Relaxed crystal structures

PaN (P63/mmc), relaxed in r2SCAN:
{"group": "P6_3/mmc", "cell": {"a": 3.435, "c": 5.995}, "sites": [["Pa", "2c", "1/3", "2/3", 0.25], ["N", "2a", 0, 0, 0]]}

HfN (R-3m), relaxed in r2SCAN:
{"group": "R-3m", "cell": {"a": 3.16, "c": 24.187}, "sites": [["Hf", "3a", 0, 0, 0], ["Hf", "6c", 0, 0, 0.2227], ["N", "3b", 0, 0, 0.5], ["N", "6c", 0, 0, 0.386]]}
